Relaxed crystal structures

Na3B7O12 (I-43d), relaxed in r2SCAN:
{"group": "I-43d", "cell": {"a": 9.424}, "sites": [["Na", "12b", 0.875, 0, 0.25], ["B", "12a", 0.375, 0, 0.25], ["B", "16c", 0.9304, 0.9304, 0.9304], ["O", "48e", 0.0436, 0.9046, 0.843]]}

Na3B7O12 (I-43d), relaxed in r2SCAN:
{"group": "I-43d", "cell": {"a": 9.935}, "sites": [["Na", "12b", 0.875, 0, 0.25], ["B", "12a", 0.375, 0, 0.25], ["B", "16c", 0.9743, 0.9743, 0.9743], ["O", "48e", 0.0377, 0.0303, 0.8655]]}

Na4B2O5 (C2/c), relaxed in r2SCAN:
{"group": "C2/c", "cell": {"a": 10.667, "b": 8.64, "c": 6.729, "beta": 110.45}, "sites": [["Na", "8f", 0.1107, 0.4135, 0.1572], ["Na", "8f", 0.169, 0.0913, 0.4152], ["B", "8f", 0.0924, 0.7435, 0.1653], ["O", "4e", 0, 0.6733, 0.25], ["O", "8f", 0.1087, 0.6629, 0.9998], ["O", "8f", 0.1585, 0.8748, 0.2462]]}

Na4B2O5 (C2/c), relaxed in r2SCAN:
{"group": "C2/c", "cell": {"a": 11.275, "b": 8.665, "c": 5.964, "beta": 122.86}, "sites": [["Na", "8f", 0.1281, 0.1456, 0.5476], ["Na", "8f", 0.1535, 0.4631, 0.5435], ["B", "8f", 0.1077, 0.7737, 0.4977], ["O", "4e", 0, 0.7002, 0.25], ["O", "8f", 0.1281, 0.7017, 0.7182], ["O", "8f", 0.1723, 0.9021, 0.4882]]}

RbNaB2O4 (R32), relaxed in r2SCAN:
{"group": "R32", "cell": {"a": 12.841, "c": 7.095}, "sites": [["Na", "9d", 0.4526, 0, 0], ["Rb", "9e", 0.5584, 0, 0.5], ["B", "9d", 0.1126, 0, 0], ["B", "9e", 0.888, 0, 0.5], ["O", "9d", 0.2153, 0, 0], ["O", "9e", 0.7859, 0, 0.5], ["O", "9d", 0.8931, 0, 0], ["O", "9e", 0.1083, 0, 0.5]]}
